Relaxed point defects in Na2CaCu2Ge2Se6 (C2)

Each is one defect in a periodic cell, named by the atoms that it adds and removes. Nearby atoms may have rearranged, and its site needn't be the most stable one. Unless it was free, the lattice is the bulk crystal's, which may come from another functional.

One interstitial Ge atom (Ca4Cu8Ge9Na8Se24, charge +2), relaxed in r2SCAN+rVV10:
53
Lattice="-5.607 -5.8892 7.7955 -5.607 5.8892 7.7955 -7.9986 -5.8892 -7.831" pbc="T T T"
Ge -7.948 -5.862 -6.612
Na -9.09 -3.854 -3.948
Se -11.343 -7.791 -2.155
Se -7.995 -5.971 -2.144
Se -7.977 -1.95 -1.988
Se -11.305 -3.853 -1.944
Cu -6.812 -3.967 -1.554
Ge -10.236 -5.858 -1.289
Ca -3.407 -1.953 0.021
Ca -10.225 -1.904 -0.019
Ge -10.125 -5.902 1.136
Ge -6.802 -0.013 1.192
Cu -6.723 -3.932 1.329
Cu -13.587 -3.903 1.398
Se -12.49 -9.742 1.831
Se -9.009 -7.863 1.824
Se -9.042 -3.893 1.771
Se -12.398 -5.908 1.879
Se -5.621 -1.934 1.916
Se -12.457 -1.914 2.012
Se -9.047 -0.039 1.957
Se -2.204 -0.082 2.073
Na -11.214 -7.955 3.843
Na -11.161 -3.904 3.843
Ge -14.746 -1.891 3.833
Na -14.711 -5.911 3.865
Na -4.661 -3.93 3.882
Na -7.902 -2.057 3.862
Na -7.905 2.013 3.866
Se -10.142 -5.959 5.793
Se -17.014 -5.902 5.809
Se -13.505 -3.94 5.773
Se -10.179 -1.932 5.808
Se -6.755 -0.037 5.775
Se -10.104 1.996 5.901
Se -6.792 3.911 5.898
Se -6.768 -3.895 5.957
Cu -15.832 -3.894 6.279
Cu -9.088 -3.935 6.394
Cu -5.609 1.938 6.384
Ge -9.003 -0.009 6.533
Ge -12.375 -5.919 6.564
Ca -12.404 -1.95 7.693
Ca -5.577 -1.907 7.742
Ge -9.037 -0.034 8.958
Cu -15.791 -3.95 9.137
Cu -8.993 -3.956 9.289
Se -11.307 -3.893 9.617
Se -7.818 -1.946 9.719
Se -11.273 -0.072 9.722
Se -7.911 1.957 9.754
Na -10.195 -2.065 11.678
Ge -11.29 -0.013 14.387

One interstitial Ge atom (Ca4Cu8Ge9Na8Se24, charge +4), loosely relaxed in r2SCAN+rVV10:
53
Lattice="-5.607 -5.8892 7.7955 -5.607 5.8892 7.7955 -7.9986 -5.8892 -7.831" pbc="T T T"
Ge -8.053 -6.022 -6.529
Na -9.384 -3.882 -3.905
Cu -6.402 -4.767 -3.532
Se -7.957 -5.903 -1.967
Se -11.374 -7.912 -1.938
Se -7.922 -2.077 -1.917
Se -11.428 -3.921 -1.83
Ge -10.347 -5.916 -1.213
Ge -6.882 -3.967 -0.755
Ca -13.601 -7.846 0.034
Ca -3.35 -1.945 0.028
Ca -10.328 -1.935 0.054
Ge -10.19 -5.987 1.214
Ge -6.821 -0.129 1.318
Cu -13.628 -4.033 1.386
Cu -6.804 -4.073 1.567
Se -9.046 -7.937 1.901
Se -9.139 -3.956 1.861
Se -5.615 -2.067 1.948
Se -12.443 -5.984 1.981
Se -12.505 -2.054 2.011
Se -12.504 -9.939 2.072
Se -9.065 -0.157 2.063
Se -2.289 -0.124 2.083
Na -11.204 -7.761 3.855
Na -11.349 -3.991 3.917
Na -4.516 -3.999 3.947
Na -14.809 -2.261 3.874
Na -7.809 1.954 3.871
Na -7.923 -2.173 3.957
Se -16.997 -5.968 5.845
Se -6.846 -0.104 5.812
Se -10.292 1.814 5.81
Se -10.168 -5.991 5.872
Se -13.607 -4.09 5.917
Se -10.218 -2.109 5.873
Se -6.798 3.904 5.874
Se -6.708 -3.929 6.002
Cu -15.888 -3.982 6.536
Cu -9.003 -4.041 6.488
Cu -5.752 1.88 6.47
Ge -9.063 -0.21 6.618
Ge -12.388 -5.955 6.685
Ca -12.425 -2.141 7.813
Ge -9.042 -0.091 9.044
Cu -8.97 -4.019 9.17
Cu -15.798 -4.056 9.285
Se -11.266 -4.044 9.705
Se -7.859 -2.021 9.722
Se -7.94 1.904 9.65
Se -11.283 -0.205 9.809
Na -10.136 -2.128 11.732
Ge -11.249 -0.051 14.451

One interstitial Ge atom (Ca4Cu8Ge9Na8Se24, charge -2), loosely relaxed in r2SCAN+rVV10:
53
Lattice="-5.607 -5.8892 7.7955 -5.607 5.8892 7.7955 -7.9986 -5.8892 -7.831" pbc="T T T"
Ge -7.921 -5.951 -6.704
Na -9.147 -4.037 -3.849
Se -7.873 -1.967 -2.138
Se -7.96 -6.019 -2
Se -11.302 -4.174 -1.94
Se -11.175 -8.1 -1.602
Cu -6.913 -3.987 -1.359
Ge -10.1 -6.012 -0.869
Ca -10.275 -1.947 -0.357
Ca -3.407 -1.892 -0.012
Ca -13.606 -7.718 0.069
Cu -10.88 -9.133 0.529
Ge -6.805 0.073 1.053
Ge -9.246 0.718 1.172
Cu -13.699 -4.116 1.332
Cu -6.599 -3.868 1.359
Se -8.917 -3.526 1.548
Ge -9.809 -5.865 1.648
Se -12.493 -2.117 1.641
Se -12.692 -9.778 1.911
Se -5.575 -1.808 1.948
Se -2.152 -0.134 1.929
Se -12.328 -5.896 1.981
Se -9.897 -0.188 3.211
Na -11.097 -3.612 3.711
Na -11.119 -8.219 3.788
Na -7.853 -2.041 3.828
Na -4.515 -3.747 3.916
Na -14.661 -2.122 3.895
Na -7.882 1.769 3.982
Se -17.038 -6.012 5.418
Se -9.996 -6.022 5.578
Se -13.343 -3.987 5.697
Se -6.763 3.896 5.848
Se -6.648 -3.856 5.933
Se -6.77 -0.044 5.931
Se -10.124 -2.081 6.048
Se -10.171 1.962 6.142
Ge -12.219 -5.969 6.419
Cu -8.939 -4.072 6.396
Cu -5.579 1.945 6.501
Cu -15.453 -4.687 6.642
Ge -9.045 -0.067 6.677
Ca -12.437 -2.004 7.769
Ge -9.047 -0.062 9.098
Cu -8.767 -3.956 9.177
Se -11.093 -3.932 9.515
Se -14.544 -2.705 9.598
Se -7.983 1.983 9.711
Se -11.323 -0.071 9.803
Se -7.782 -1.919 9.857
Na -10.178 -2.257 11.649
Ge -11.179 -0.024 14.28

One interstitial Ge atom (Ca4Cu8Ge9Na8Se24, charge -4), relaxed in r2SCAN+rVV10:
53
Lattice="-5.607 -5.8892 7.7955 -5.607 5.8892 7.7955 -7.9986 -5.8892 -7.831" pbc="T T T"
Ge -7.936 -5.982 -6.655
Na -9.114 -4.052 -4.024
Se -7.581 -5.99 -2.714
Se -11.557 -8.014 -2.349
Se -8.13 -1.817 -2.268
Se -11.108 -4.247 -1.818
Cu -7.082 -3.877 -1.636
Ge -9.77 -6.372 -1.193
Ca -13.381 -7.788 -0.146
Ca -10 -2.257 -0.01
Ca -3.276 -1.956 -0.033
Ge -8.02 -4.72 0.436
Cu -5.921 -3.531 0.518
Ge -6.754 -0.024 1.198
Ge -10.519 -6.024 1.292
Cu -13.512 -4.063 1.416
Se -12.403 -9.859 1.71
Se -12.353 -2.047 1.789
Se -2.216 -0.123 1.907
Se -5.418 -1.793 2.022
Se -8.992 -0.225 1.995
Se -9.1 -7.942 2.114
Se -12.753 -6.111 2.31
Se -9.452 -3.972 2.378
Na -4.599 -4.143 3.765
Na -14.821 -2.136 3.754
Na -11.301 -8.116 3.939
Na -7.856 -2.138 3.966
Na -7.98 1.897 3.969
Na -11.63 -3.829 4.058
Se -16.951 -6.197 5.802
Se -10.233 -6.005 5.806
Se -6.715 -4.036 5.918
Se -6.911 -0.097 5.937
Se -6.63 3.697 5.86
Se -13.672 -3.94 5.988
Se -10.158 -2.044 6.02
Cu -16.028 -4.059 6.093
Se -10.17 1.916 6.209
Cu -9.016 -4.066 6.435
Cu -5.425 1.679 6.492
Ge -12.504 -5.964 6.552
Ge -9.089 -0.151 7.071
Ca -12.73 -1.756 7.661
Cu -9.073 -4.038 9.139
Cu -15.694 -4.09 9.324
Se -11.376 -3.779 9.534
Se -7.566 -2.29 9.532
Se -11.748 0.208 9.528
Ge -9.019 -0.276 9.606
Se -7.836 1.949 9.582
Na -9.895 -2.404 11.75
Ge -11.206 -0.159 14.347

One interstitial Ge atom (Ca4Cu8Ge9Na8Se24, charge +1, atomic moments summing to 0.7 μB), loosely relaxed in r2SCAN+rVV10:
53
Lattice="-5.607 -5.8892 7.7955 -5.607 5.8892 7.7955 -7.9986 -5.8892 -7.831" pbc="T T T"
Ge -7.948 -5.852 -6.607
Na -9.073 -3.886 -3.959
Se -11.308 -7.781 -2.158
Se -7.917 -5.876 -2.024
Se -7.966 -1.931 -1.984
Se -11.299 -3.864 -1.948
Cu -6.769 -3.91 -1.445
Ge -10.175 -5.847 -1.291
Ca -10.212 -1.921 -0.031
Ca -3.363 -2.023 0.074
Ge -10.138 -5.909 1.131
Ge -6.804 -0.015 1.189
Cu -6.762 -3.975 1.348
Cu -13.535 -3.849 1.441
Se -12.494 -9.71 1.798
Se -9.016 -7.872 1.812
Se -9.085 -3.899 1.81
Se -12.422 -5.907 1.857
Se -5.645 -1.967 1.89
Se -12.384 -1.859 1.977
Se -9.05 -0.05 1.95
Se -2.214 -0.044 2.033
Ge -14.854 -1.951 3.75
Na -11.213 -7.965 3.85
Na -14.712 -5.943 3.841
Na -11.218 -3.946 3.833
Na -7.905 -2.061 3.85
Na -4.661 -3.937 3.876
Na -7.913 2.015 3.869
Se -10.217 -1.977 5.689
Se -10.131 -5.991 5.832
Se -17.013 -5.906 5.815
Se -13.501 -3.916 5.779
Se -6.782 -0.045 5.754
Se -6.768 -3.897 5.922
Se -10.076 2.008 5.882
Se -6.778 3.904 5.911
Cu -15.827 -3.902 6.275
Cu -9.097 -3.935 6.354
Cu -5.611 1.913 6.378
Ge -9.057 -0.064 6.526
Ge -12.379 -5.897 6.565
Ca -12.366 -1.925 7.688
Ca -5.615 -1.892 7.713
Ge -9.052 0.022 8.967
Cu -15.796 -3.963 9.133
Cu -9.031 -3.953 9.202
Se -11.327 -3.894 9.631
Se -7.843 -1.974 9.678
Se -11.317 -0.112 9.755
Se -7.82 2.077 10.001
Na -10.16 -2.069 11.665
Ge -11.29 -0.006 14.394

One interstitial Ge atom (Ca4Cu8Ge9Na8Se24, charge +3, atomic moments summing to 0.8 μB), loosely relaxed in r2SCAN+rVV10:
53
Lattice="-5.607 -5.8892 7.7955 -5.607 5.8892 7.7955 -7.9986 -5.8892 -7.831" pbc="T T T"
Ge -8.054 -6.032 -6.532
Na -9.37 -3.882 -3.918
Cu -6.386 -4.759 -3.535
Se -7.96 -5.934 -2.003
Se -11.379 -7.912 -1.93
Se -7.94 -2.067 -1.937
Se -11.413 -3.929 -1.837
Ge -10.328 -5.924 -1.216
Ge -6.872 -3.97 -0.752
Ca -13.605 -7.867 0.036
Ca -3.372 -1.948 0.028
Ca -10.31 -1.945 0.056
Ge -10.186 -5.976 1.21
Ge -6.816 -0.125 1.309
Cu -13.637 -4.035 1.385
Cu -6.799 -4.061 1.581
Se -9.043 -7.926 1.911
Se -9.145 -3.95 1.891
Se -12.444 -5.989 1.966
Se -12.499 -2.059 2.001
Se -5.604 -2.05 1.98
Se -12.5 -9.945 2.065
Se -9.06 -0.155 2.065
Se -2.286 -0.136 2.084
Na -11.219 -7.764 3.853
Na -11.359 -3.98 3.918
Na -14.803 -2.252 3.877
Na -7.814 1.957 3.879
Na -4.512 -3.996 3.959
Na -7.92 -2.166 3.966
Se -17.001 -5.986 5.849
Se -6.839 -0.118 5.829
Se -10.249 1.833 5.768
Se -10.185 -5.992 5.867
Se -13.594 -4.061 5.923
Se -10.227 -2.087 5.866
Se -6.807 3.889 5.885
Se -6.715 -3.953 6.002
Cu -15.887 -3.998 6.511
Cu -9.019 -4.029 6.47
Cu -5.739 1.872 6.465
Ge -9.066 -0.192 6.617
Ge -12.406 -5.954 6.681
Ca -12.421 -2.12 7.821
Ge -9.055 -0.089 9.045
Cu -8.978 -4.032 9.184
Cu -15.789 -4.046 9.28
Se -11.28 -4.031 9.709
Se -7.869 -2.022 9.717
Se -7.951 1.906 9.656
Se -11.286 -0.203 9.844
Na -10.136 -2.133 11.738
Ge -11.252 -0.071 14.453

One interstitial Ge atom (Ca4Cu8Ge9Na8Se24, charge -1, atomic moments summing to 0.6 μB), loosely relaxed in r2SCAN+rVV10:
53
Lattice="-5.607 -5.8892 7.7955 -5.607 5.8892 7.7955 -7.9986 -5.8892 -7.831" pbc="T T T"
Ge -7.902 -5.932 -6.696
Na -9.067 -3.966 -3.912
Se -7.935 -6.034 -1.998
Se -11.313 -4.113 -2.022
Se -7.868 -2.004 -2.048
Se -11.112 -8.191 -1.55
Cu -6.828 -4.02 -1.413
Ge -10.162 -6.014 -1.153
Ca -10.228 -2.011 -0.254
Ca -3.412 -1.897 -0.001
Ca -13.6 -7.819 0.053
Cu -10.485 -9.11 0.681
Ge -6.841 0.041 1.043
Ge -9.238 0.581 1.095
Ge -10.118 -5.794 1.266
Cu -13.707 -4.085 1.318
Cu -6.689 -3.938 1.376
Se -12.493 -2.107 1.681
Se -9.017 -3.767 1.765
Se -12.546 -9.794 1.876
Se -5.665 -1.883 1.909
Se -2.15 -0.08 1.931
Se -9.047 -7.75 2.036
Se -12.384 -5.91 2.006
Se -9.823 -0.268 3.158
Na -11.117 -3.615 3.806
Na -11.249 -8.126 3.865
Na -4.508 -3.805 3.914
Na -14.643 -2.143 3.856
Na -7.801 -2.072 3.928
Na -7.899 1.833 3.88
Se -17.005 -6.059 5.476
Se -9.977 -6.028 5.592
Se -13.336 -4.018 5.674
Se -6.64 -3.901 5.921
Se -6.74 -0.077 5.919
Se -6.768 3.883 5.85
Se -10.146 -2.078 6.104
Se -10.101 1.954 6.059
Ge -12.193 -5.97 6.429
Cu -8.94 -4.06 6.394
Cu -5.594 1.93 6.453
Cu -15.448 -4.681 6.635
Ge -9.013 -0.072 6.667
Ca -12.506 -2.075 7.819
Ge -9.026 -0.041 9.08
Cu -8.843 -3.928 9.196
Se -11.179 -3.96 9.605
Se -7.982 2.003 9.715
Se -7.785 -1.917 9.835
Se -11.295 -0.098 9.776
Na -10.182 -2.2 11.628
Ge -11.168 -0.059 14.292

One interstitial Ge atom (Ca4Cu8Ge9Na8Se24, charge -3, atomic moments summing to 0.6 μB), relaxed in r2SCAN+rVV10:
53
Lattice="-5.607 -5.8892 7.7955 -5.607 5.8892 7.7955 -7.9986 -5.8892 -7.831" pbc="T T T"
Ge -7.958 -5.974 -6.656
Na -9.113 -4.027 -4.035
Se -7.647 -6.046 -2.711
Se -8.079 -1.868 -2.214
Se -11.374 -7.926 -2.117
Se -11.144 -4.156 -1.863
Cu -7.031 -3.961 -1.662
Ge -9.734 -6.139 -1.187
Ca -13.414 -7.772 -0.077
Ca -10.083 -2.172 -0.047
Ca -3.268 -1.942 -0.046
Ge -7.966 -4.705 0.422
Cu -5.808 -3.614 0.487
Ge -6.755 -0.061 1.195
Ge -10.693 -6.131 1.271
Cu -13.525 -4.061 1.44
Se -12.422 -9.868 1.746
Se -12.376 -2.038 1.794
Se -2.231 -0.125 1.921
Se -5.446 -1.855 2.013
Se -8.999 -0.237 1.976
Se -9.139 -7.942 2.056
Se -9.535 -4.067 2.191
Se -12.825 -6.104 2.405
Na -4.518 -4.046 3.82
Na -14.82 -2.174 3.753
Na -11.28 -8.13 3.949
Na -7.929 -2.178 3.931
Na -7.978 1.894 3.942
Na -11.586 -3.839 4.054
Se -16.956 -6.14 5.784
Se -10.191 -5.999 5.791
Se -6.644 3.732 5.836
Se -6.67 -3.983 5.903
Se -6.885 -0.1 5.932
Se -13.626 -3.978 5.98
Se -10.154 -2.051 6.004
Cu -15.977 -4.061 6.221
Se -10.156 1.893 6.185
Cu -8.978 -4.055 6.427
Cu -5.459 1.719 6.49
Ge -12.455 -5.985 6.552
Ge -9.062 -0.171 7.05
Ca -12.681 -1.821 7.665
Cu -9.091 -4.058 9.139
Cu -15.714 -4.104 9.288
Se -7.619 -2.29 9.544
Se -11.392 -3.831 9.559
Ge -9.033 -0.25 9.59
Se -11.767 0.162 9.551
Se -7.85 1.96 9.578
Na -9.935 -2.346 11.714
Ge -11.211 -0.132 14.34

One interstitial Ge atom (Ca4Cu8Ge9Na8Se24, charge -5, atomic moments summing to 0.7 μB), relaxed in r2SCAN+rVV10:
53
Lattice="-5.607 -5.8892 7.7955 -5.607 5.8892 7.7955 -7.9986 -5.8892 -7.831" pbc="T T T"
Na -9.16 -4.158 -4.063
Se -7.581 -6.037 -2.7
Se -11.562 -8.008 -2.361
Se -11.122 -4.262 -1.74
Cu -7.161 -3.845 -1.706
Ge -9.769 -6.418 -1.191
Ca -13.36 -7.755 -0.151
Ca -9.857 -2.183 -0.075
Ca -3.329 -1.946 -0.031
Ge -8.038 -4.717 0.364
Cu -5.982 -3.449 0.452
Ge -13.528 -0.101 1.153
Ge -6.68 0.096 1.236
Ge -10.511 -6.019 1.287
Cu -13.496 -4.026 1.408
Se -12.404 -9.848 1.696
Se -12.3 -2.04 1.771
Se -2.215 -0.152 1.906
Se -8.969 -0.205 2.049
Se -9.1 -7.933 2.138
Se -5.43 -1.812 2.063
Se -12.743 -6.078 2.299
Se -9.46 -3.94 2.332
Na -4.609 -4.124 3.738
Na -14.78 -2.207 3.77
Na -11.304 -8.096 3.938
Na -7.858 -2.125 3.953
Na -7.948 1.909 3.968
Na -11.6 -3.906 4.103
Se -13.881 -7.823 5.2
Se -16.95 -6.165 5.819
Se -10.276 -6.019 5.848
Se -6.72 -4.037 5.917
Se -6.933 -0.097 5.941
Se -6.633 3.699 5.892
Se -13.655 -3.978 6.012
Se -10.163 -2.064 6.03
Cu -16.008 -4.035 6.108
Se -10.207 1.924 6.187
Cu -9.025 -4.09 6.463
Cu -5.444 1.667 6.514
Ge -12.633 -6.162 6.584
Ge -9.12 -0.145 7.064
Ca -12.716 -1.813 7.7
Cu -9.048 -4.04 9.178
Cu -15.689 -4.094 9.346
Se -7.547 -2.267 9.477
Se -11.769 0.263 9.466
Ge -9.018 -0.28 9.599
Se -7.826 1.944 9.555
Se -11.291 -3.612 9.739
Na -9.779 -2.393 11.858
Ge -11.209 -0.152 14.363

One interstitial Se atom (Ca4Cu8Ge8Na8Se25, charge +2), loosely relaxed in r2SCAN+rVV10:
53
Lattice="-5.607 -5.8892 7.7955 -5.607 5.8892 7.7955 -7.9986 -5.8892 -7.831" pbc="T T T"
Ge -7.991 -5.947 -6.636
Na -9.156 -3.96 -3.893
Se -8.064 -6.056 -2.052
Se -8.058 -1.893 -2.043
Se -11.42 -7.852 -1.931
Se -11.357 -3.913 -1.831
Cu -7.097 -4.016 -1.366
Ge -10.275 -5.92 -1.206
Ca -10.346 -1.765 -0.101
Ca -3.243 -1.878 -0.02
Cu -5.814 -3.732 0.773
Se -8.182 -3.502 0.77
Ge -10.385 -6.196 1.227
Ge -6.645 -0.016 1.172
Cu -13.494 -3.943 1.361
Se -12.562 -9.799 1.804
Se -9.224 -8.194 1.791
Se -12.58 -6.044 2.01
Se -12.388 -1.953 1.959
Se -8.908 -0.144 1.992
Se -2.219 -0.072 2.033
Se -5.324 -1.774 2.059
Se -8.838 -4.883 2.573
Na -11.351 -8.097 3.949
Na -11.428 -3.954 3.9
Na -4.484 -3.883 3.903
Na -14.756 -2.181 3.871
Na -7.831 -2.096 3.859
Na -7.892 2.018 3.894
Se -10.169 -5.989 5.746
Se -17.011 -5.859 5.725
Se -6.85 -0.014 5.733
Se -10.241 -1.948 5.814
Se -6.753 3.931 5.766
Se -6.782 -3.92 5.891
Se -13.518 -3.91 5.981
Se -10.312 1.972 6.234
Cu -9.105 -3.948 6.314
Cu -15.835 -3.927 6.433
Cu -5.671 1.925 6.404
Ge -12.4 -5.93 6.543
Ge -9.048 -0.076 6.622
Ca -5.709 -1.921 7.722
Ca -12.398 -1.874 7.831
Ge -8.907 -0.069 9.045
Cu -15.925 -4.325 9.122
Cu -8.939 -3.98 9.2
Se -11.259 -3.86 9.637
Se -7.812 1.951 9.638
Se -7.787 -2.018 9.776
Se -11.134 0.037 9.802
Na -10.063 -2.061 11.689
Ge -11.261 -0.011 14.345

One interstitial Se atom (Ca4Cu8Ge8Na8Se25, charge +4), loosely relaxed in r2SCAN+rVV10:
53
Lattice="-5.607 -5.8892 7.7955 -5.607 5.8892 7.7955 -7.9986 -5.8892 -7.831" pbc="T T T"
Ge -8.009 -5.962 -6.655
Na -9.153 -3.971 -3.918
Se -8.002 -5.993 -2.001
Se -11.4 -7.895 -1.932
Se -8.038 -2.063 -1.877
Se -11.341 -3.912 -1.767
Cu -6.846 -4.029 -1.4
Ge -10.236 -5.958 -1.249
Ca -3.381 -2.001 -0.007
Ca -10.241 -1.834 -0.021
Ge -10.314 -6.023 1.184
Cu -6.736 -3.833 1.248
Ge -6.685 -0.025 1.177
Cu -13.512 -4.001 1.252
Se -12.546 -9.8 1.753
Se -12.434 -1.994 1.875
Se -8.951 -0.11 1.95
Se -12.51 -6.022 1.992
Se -5.584 -1.94 1.966
Se -2.238 -0.102 1.959
Se -9.088 -7.923 2.126
Se -8.917 -4.269 2.178
Se -8.005 -6.151 3.787
Na -4.406 -3.886 3.848
Na -11.502 -8.088 3.919
Na -11.483 -3.905 3.908
Na -14.731 -2.125 3.853
Na -7.941 -2.002 3.876
Na -7.905 1.781 3.889
Se -6.863 -4.145 5.638
Se -16.987 -5.973 5.701
Se -6.767 3.844 5.692
Se -10.212 -5.988 5.828
Se -10.258 -2.004 5.838
Se -6.88 -0.134 5.79
Se -13.611 -3.966 5.942
Se -10.161 1.95 5.932
Cu -9.117 -3.956 6.405
Cu -5.643 1.76 6.356
Ge -12.517 -5.97 6.528
Cu -15.909 -4.003 6.456
Ge -9.13 -0.076 6.561
Ca -5.685 -1.974 7.703
Ca -12.458 -1.979 7.767
Ge -8.94 -0.078 9.026
Cu -15.902 -4.222 9.143
Cu -8.961 -3.998 9.174
Se -11.265 -3.895 9.614
Se -7.823 1.918 9.611
Se -7.798 -2.028 9.696
Se -11.252 -0.011 9.682
Na -9.985 -2.182 11.669
Ge -11.209 -0.106 14.324

One interstitial Se atom (Ca4Cu8Ge8Na8Se25, charge -2), relaxed in r2SCAN+rVV10:
53
Lattice="-5.607 -5.8892 7.7955 -5.607 5.8892 7.7955 -7.9986 -5.8892 -7.831" pbc="T T T"
Ge -8.016 -5.916 -6.769
Na -8.973 -3.974 -4.038
Se -7.885 -6.082 -2.074
Se -11.127 -4.023 -2.106
Se -11.358 -7.948 -2.018
Se -8.005 -2.07 -1.914
Cu -6.793 -4.051 -1.501
Ge -10.139 -6.023 -1.337
Ca -13.569 -7.701 -0.025
Ca -10.376 -1.988 -0.042
Ca -3.407 -2.019 0.063
Ge -10.196 -5.953 1.091
Cu -13.593 -3.811 1.059
Cu -6.766 -3.991 1.231
Ge -6.841 -0.099 1.233
Se -9.088 -3.952 1.733
Se -12.497 -9.778 1.756
Se -9.08 -7.921 1.808
Se -12.434 -5.804 1.906
Se -5.65 -2.03 1.941
Se -9.081 -0.163 1.976
Se -2.244 -0.092 2.019
Se -12.413 -1.837 2.058
Na -11.335 -7.958 3.809
Na -14.703 -2.124 3.818
Na -4.756 -4.14 3.923
Na -11.322 -3.908 3.856
Na -7.916 -2.411 3.89
Na -7.687 2.297 4.164
Se -7.218 -6.663 4.417
Se -6.762 -0.28 5.447
Se -17.134 -6.074 5.756
Se -10.2 -6.006 5.815
Se -10.198 -1.973 5.801
Se -10.087 1.962 5.835
Se -13.591 -4.041 5.87
Se -6.742 -3.789 6.216
Cu -15.919 -4.116 6.316
Cu -9.084 -3.977 6.402
Ge -8.921 -0.054 6.43
Cu -5.28 1.246 6.379
Ge -12.451 -6.006 6.599
Se -6.45 3.14 6.908
Ca -12.418 -2.07 7.707
Ge -8.883 -0.03 8.871
Cu -15.788 -4.065 9.153
Cu -9.018 -4.02 9.172
Se -11.171 -0.092 9.441
Se -11.337 -3.967 9.644
Se -7.862 -2.016 9.681
Se -7.969 1.867 9.894
Na -10.21 -2.066 11.624
Ge -11.536 -0.253 14.144

One interstitial Se atom (Ca4Cu8Ge8Na8Se25, charge -4), relaxed in r2SCAN+rVV10:
53
Lattice="-5.607 -5.8892 7.7955 -5.607 5.8892 7.7955 -7.9986 -5.8892 -7.831" pbc="T T T"
Na -9.245 -3.942 -4.085
Se -7.767 -6.13 -3.125
Se -8.023 -1.889 -2.292
Se -11.489 -7.926 -2.21
Cu -6.805 -4.084 -2.169
Se -11.166 -4.091 -1.928
Ge -9.774 -6.158 -1.365
Ca -13.433 -7.833 -0.087
Se -7.706 -4.638 -0.072
Ca -3.51 -2.03 -0.041
Ca -9.74 -2.582 0.176
Ge -10.164 -5.673 1.23
Ge -6.832 -0.088 1.201
Cu -13.708 -4.131 1.346
Ge -13.523 -0.155 1.307
Se -12.385 -2.231 1.675
Se -12.459 -9.836 1.782
Se -9.064 -7.849 1.905
Se -2.284 -0.167 1.85
Cu -6.884 -3.962 2.03
Se -9.079 -0.138 1.981
Se -12.582 -6.05 2.065
Se -5.606 -1.932 2.086
Se -9.154 -4.088 2.963
Na -14.93 -2.293 3.745
Na -11.243 -7.878 3.757
Na -7.846 2.085 3.788
Na -4.507 -4.113 4.047
Na -11.663 -3.785 3.99
Na -7.859 -1.919 4.048
Se -10.032 1.969 5.707
Se -10.265 -6.016 5.871
Se -6.81 -0.07 5.936
Se -16.899 -6.144 5.957
Se -6.681 -4.018 6.025
Se -13.628 -3.898 6.018
Se -10.204 -2.022 5.967
Se -6.732 3.808 5.962
Cu -9.02 -4.051 6.297
Cu -15.989 -3.987 6.312
Cu -5.471 1.834 6.443
Ge -12.545 -5.982 6.553
Ge -9.11 -0.026 6.62
Ca -12.656 -1.534 7.626
Cu -9.053 -4.065 9.089
Cu -15.749 -3.976 9.131
Ge -9.121 -0.132 9.061
Se -11.371 -3.888 9.513
Se -7.848 -2.075 9.566
Se -8.023 1.898 9.64
Se -11.219 -0.244 10.111
Na -9.972 -2.241 11.824
Ge -11.16 -0.137 14.51

One interstitial Se atom (Ca4Cu8Ge8Na8Se25, charge +1, atomic moments summing to 0.8 μB), loosely relaxed in r2SCAN+rVV10:
53
Lattice="-5.607 -5.8892 7.7955 -5.607 5.8892 7.7955 -7.9986 -5.8892 -7.831" pbc="T T T"
Ge -8.003 -5.957 -6.62
Na -9.169 -3.975 -3.92
Se -8.054 -6.071 -2.118
Se -8.056 -1.899 -2.095
Se -11.404 -7.831 -1.898
Se -11.335 -3.896 -1.818
Cu -7.055 -4.024 -1.472
Ge -10.23 -5.898 -1.18
Ca -10.322 -1.727 -0.079
Ca -3.274 -1.879 -0.001
Se -8.192 -3.502 0.636
Cu -5.821 -3.765 0.719
Ge -6.721 -0.032 1.201
Ge -10.27 -6.142 1.273
Cu -13.505 -3.994 1.371
Se -12.552 -9.832 1.828
Se -9.134 -8.145 1.81
Se -12.409 -1.982 1.937
Se -12.509 -6.053 2.001
Se -5.385 -1.801 2.05
Se -8.964 -0.136 2.045
Se -2.234 -0.087 2.022
Se -8.893 -4.683 2.613
Na -11.303 -8.095 3.926
Na -11.443 -3.92 3.911
Na -4.503 -3.868 3.905
Na -14.777 -2.179 3.863
Na -7.864 -2.101 3.853
Na -7.887 1.998 3.895
Se -17.025 -5.869 5.716
Se -10.19 -5.989 5.781
Se -10.223 -1.958 5.828
Se -6.825 -0.04 5.76
Se -6.761 3.915 5.792
Se -6.774 -3.916 5.911
Se -13.526 -3.922 5.968
Se -10.269 1.968 6.209
Cu -9.096 -3.964 6.346
Cu -15.845 -3.935 6.419
Cu -5.654 1.913 6.409
Ge -12.429 -5.944 6.564
Ge -9.032 -0.086 6.632
Ca -12.403 -1.878 7.807
Ca -5.672 -1.942 7.763
Cu -15.898 -4.237 9.132
Ge -8.925 -0.088 9.051
Cu -8.971 -3.98 9.211
Se -11.289 -3.88 9.629
Se -7.827 1.937 9.641
Se -7.789 -2.024 9.776
Se -11.159 0.028 9.791
Na -10.085 -2.083 11.68
Ge -11.266 -0.018 14.361
